Relaxed surfaces of ZnRu3Pt2O12 (Cmm2)

Miller indices refer to the conventional cell with roughly a = 6.4 Å, b = 6.4 Å, c = 9.3 Å. A slab's termination, or an adsorbate's site, needn't be the most stable one. Unless it was free, the lattice is the bulk crystal's, which may come from another functional.

A (100) slab (36 O, 6 Pt, 9 Ru and 3 Zn atoms, net moment 1 μB), relaxed in RPBE:
54
Lattice="6.4761 0 0 0 9.4799 0 0 0 23.5539" pbc="T T F"
O 0 0.054 7.245
O 0 3.151 7.208
O 0 6.341 7.25
O 1.969 7.904 8.231
O 4.507 7.904 8.231
Ru 0 1.607 8.326
O 1.996 1.671 8.347
O 4.481 1.671 8.347
O 2.024 4.703 8.401
O 4.452 4.703 8.401
Pt 3.238 6.365 8.4
Ru 0 7.904 8.361
Zn 3.238 0.014 8.539
Pt 0 4.731 8.479
Ru 3.238 3.135 8.634
O 0 9.468 9.594
O 0 6.381 9.723
O 0 3.077 9.769
O 3.238 3.103 10.498
O 3.238 6.315 10.556
O 3.238 9.435 10.567
Zn 0 0.012 11.777
Ru 3.238 1.477 11.777
O 1.322 1.65 11.777
O 5.154 1.65 11.777
Ru 0 3.107 11.777
O 1.226 4.695 11.777
Pt 3.238 4.725 11.777
O 5.25 4.695 11.777
Pt 0 6.342 11.777
O 1.309 7.884 11.777
Ru 3.238 7.853 11.777
O 5.167 7.884 11.777
O 3.238 6.315 12.998
O 3.238 9.435 12.987
O 3.238 3.103 13.056
O 0 3.077 13.785
O 0 6.381 13.831
O 0 9.468 13.96
Ru 3.238 3.135 14.92
Zn 3.238 0.014 15.015
Pt 0 4.731 15.075
Ru 0 1.607 15.228
O 1.996 1.671 15.207
O 4.481 1.671 15.207
O 2.024 4.703 15.153
O 4.452 4.703 15.153
Pt 3.238 6.365 15.154
Ru 0 7.904 15.193
O 1.969 7.904 15.323
O 4.507 7.904 15.323
O 0 0.054 16.309
O 0 3.151 16.346
O 0 6.341 16.304

A (100) slab with H2O added as an adsorbate (2 H, 37 O, 6 Pt, 9 Ru and 3 Zn atoms, net moment 0.8 μB), relaxed in RPBE with the first 33 atoms held:
57
Lattice="6.4761 0 0 0 9.4799 0 0 0 23.5539" pbc="T T F"
O 0 0.054 5.995
O 0 3.151 5.958
O 0 6.341 6
O 1.969 7.904 6.981
O 4.507 7.904 6.981
Ru 0 1.607 7.076
O 1.996 1.671 7.097
O 4.481 1.671 7.097
Pt 3.238 6.365 7.15
Ru 0 7.904 7.111
Pt 0 4.731 7.229
O 2.024 4.703 7.151
O 4.452 4.703 7.151
Zn 3.238 0.014 7.289
Ru 3.238 3.135 7.384
O 0 9.468 8.344
O 0 3.077 8.519
O 0 6.381 8.473
O 3.238 3.103 9.248
O 3.238 6.315 9.306
O 3.238 9.435 9.317
Zn 0 0.012 10.527
Ru 3.238 1.477 10.527
O 1.322 1.65 10.527
O 5.154 1.65 10.527
Ru 0 3.107 10.527
O 1.226 4.695 10.527
Pt 3.238 4.725 10.527
O 5.25 4.695 10.527
Pt 0 6.342 10.527
O 1.309 7.884 10.527
Ru 3.238 7.853 10.527
O 5.167 7.884 10.527
O 3.273 6.32 11.731
O 3.249 9.428 11.733
O 3.257 3.105 11.823
O 6.447 3.085 12.522
O 6.422 6.387 12.577
O 6.437 9.462 12.706
Zn 3.229 0.022 13.748
Ru 3.2 3.148 13.734
O 1.954 1.644 13.837
O 1.989 4.744 13.779
Pt 6.453 4.739 13.817
Ru 6.449 1.598 13.937
O 4.43 4.715 13.932
Pt 3.216 6.38 13.923
Ru 6.456 7.903 13.939
O 4.478 1.693 13.953
O 1.946 7.911 14.051
O 4.485 7.909 14.113
O 6.472 0.058 15.042
O 0.097 3.16 15.11
O 0 6.336 15.061
O 2.816 3.138 15.943
H 1.82 3.19 15.914
H 3.118 3.969 16.35

A (100) slab with H2O added as an adsorbate (2 H, 37 O, 6 Pt, 9 Ru and 3 Zn atoms, net moment 1.1 μB), relaxed in RPBE with the first 33 atoms held:
57
Lattice="6.4761 0 0 0 9.4799 0 0 0 23.5539" pbc="T T F"
O 0 0.054 5.995
O 0 3.151 5.958
O 0 6.341 6
O 1.969 7.904 6.981
O 4.507 7.904 6.981
Ru 0 1.607 7.076
O 1.996 1.671 7.097
O 4.481 1.671 7.097
Pt 3.238 6.365 7.15
Ru 0 7.904 7.111
Pt 0 4.731 7.229
O 2.024 4.703 7.151
O 4.452 4.703 7.151
Zn 3.238 0.014 7.289
Ru 3.238 3.135 7.384
O 0 9.468 8.344
O 0 3.077 8.519
O 0 6.381 8.473
O 3.238 3.103 9.248
O 3.238 6.315 9.306
O 3.238 9.435 9.317
Zn 0 0.012 10.527
Ru 3.238 1.477 10.527
O 1.322 1.65 10.527
O 5.154 1.65 10.527
Ru 0 3.107 10.527
O 1.226 4.695 10.527
Pt 3.238 4.725 10.527
O 5.25 4.695 10.527
Pt 0 6.342 10.527
O 1.309 7.884 10.527
Ru 3.238 7.853 10.527
O 5.167 7.884 10.527
O 3.225 9.442 11.726
O 3.226 3.082 11.799
O 3.149 6.304 11.81
O 0.051 3.062 12.525
O 0.078 6.349 12.568
O 0.067 0.009 12.686
Ru 3.269 3.083 13.647
Zn 3.26 9.476 13.746
O 4.51 4.649 13.773
Pt 0.043 4.708 13.812
Pt 3.318 6.317 13.808
O 4.577 7.912 13.82
O 4.508 1.62 13.947
Ru 0.063 7.894 13.858
Ru 0.026 1.581 13.966
O 2.028 1.635 13.992
O 2.073 4.664 13.977
O 2.008 7.871 14.026
O 0.025 0.025 15.037
O 0.001 3.136 15.087
O 6.374 6.315 15.069
H 4.844 6.319 15.788
O 3.826 6.375 15.916
H 3.556 5.538 16.338

A (100) slab with NH3 added as an adsorbate (3 H, 1 N, 36 O, 6 Pt, 9 Ru and 3 Zn atoms, net moment 1.2 μB), relaxed in RPBE with the first 33 atoms held:
58
Lattice="6.4761 0 0 0 9.4799 0 0 0 23.5539" pbc="T T F"
O 0 0.054 5.995
O 0 3.151 5.958
O 0 6.341 6
O 1.969 7.904 6.981
O 4.507 7.904 6.981
Ru 0 1.607 7.076
O 1.996 1.671 7.097
O 4.481 1.671 7.097
Pt 3.238 6.365 7.15
Ru 0 7.904 7.111
Pt 0 4.731 7.229
O 2.024 4.703 7.151
O 4.452 4.703 7.151
Zn 3.238 0.014 7.289
Ru 3.238 3.135 7.384
O 0 9.468 8.344
O 0 3.077 8.519
O 0 6.381 8.473
O 3.238 3.103 9.248
O 3.238 6.315 9.306
O 3.238 9.435 9.317
Zn 0 0.012 10.527
Ru 3.238 1.477 10.527
O 1.322 1.65 10.527
O 5.154 1.65 10.527
Ru 0 3.107 10.527
O 1.226 4.695 10.527
Pt 3.238 4.725 10.527
O 5.25 4.695 10.527
Pt 0 6.342 10.527
O 1.309 7.884 10.527
Ru 3.238 7.853 10.527
O 5.167 7.884 10.527
O 3.244 9.442 11.724
O 3.242 3.083 11.798
O 3.258 6.305 11.809
O 6.459 3.054 12.529
O 6.447 6.347 12.57
O 6.455 -0.001 12.702
Ru 3.224 3.072 13.643
Zn 3.229 9.477 13.721
O 1.997 4.643 13.845
Pt 6.459 4.705 13.817
Pt 3.212 6.303 13.836
O 4.439 4.648 13.916
O 1.943 7.898 13.924
Ru 6.456 7.881 13.873
O 1.986 1.617 13.97
O 4.465 1.622 13.985
Ru 6.465 1.577 13.975
O 4.492 7.886 13.997
O 6.465 0.024 15.06
O 6.473 3.138 15.102
O 0.027 6.315 15.066
N 3.076 6.296 15.92
H 2.071 6.289 16.142
H 3.54 5.473 16.314
H 3.524 7.137 16.292

A (100) slab with NH3 added as an adsorbate (3 H, 1 N, 36 O, 6 Pt, 9 Ru and 3 Zn atoms, net moment 0.7 μB), relaxed in RPBE with the first 33 atoms held:
58
Lattice="6.4761 0 0 0 9.4799 0 0 0 23.5539" pbc="T T F"
O 0 0.054 5.995
O 0 3.151 5.958
O 0 6.341 6
O 1.969 7.904 6.981
O 4.507 7.904 6.981
Ru 0 1.607 7.076
O 1.996 1.671 7.097
O 4.481 1.671 7.097
Pt 3.238 6.365 7.15
Ru 0 7.904 7.111
Pt 0 4.731 7.229
O 2.024 4.703 7.151
O 4.452 4.703 7.151
Zn 3.238 0.014 7.289
Ru 3.238 3.135 7.384
O 0 9.468 8.344
O 0 3.077 8.519
O 0 6.381 8.473
O 3.238 3.103 9.248
O 3.238 6.315 9.306
O 3.238 9.435 9.317
Zn 0 0.012 10.527
Ru 3.238 1.477 10.527
O 1.322 1.65 10.527
O 5.154 1.65 10.527
Ru 0 3.107 10.527
O 1.226 4.695 10.527
Pt 3.238 4.725 10.527
O 5.25 4.695 10.527
Pt 0 6.342 10.527
O 1.309 7.884 10.527
Ru 3.238 7.853 10.527
O 5.167 7.884 10.527
O 3.243 6.322 11.727
O 3.24 9.427 11.731
O 3.242 3.104 11.816
O 6.473 3.088 12.521
O 6.464 6.392 12.58
O 6.471 9.471 12.715
Zn 3.235 0.021 13.727
Ru 3.233 3.156 13.765
O 2.013 4.742 13.848
Pt 6.474 4.745 13.817
Ru 6.473 1.605 13.945
O 1.977 1.661 13.903
O 4.495 1.67 13.928
O 4.456 4.736 13.867
Pt 3.235 6.385 13.94
Ru 6.473 7.907 13.941
O 1.964 7.914 14.085
O 4.507 7.914 14.094
O 0.001 0.069 15.062
O 0.024 3.165 15.103
O 0.001 6.336 15.07
N 3.146 3.215 15.95
H 2.154 3.231 16.21
H 3.603 4.055 16.31
H 3.599 2.4 16.368
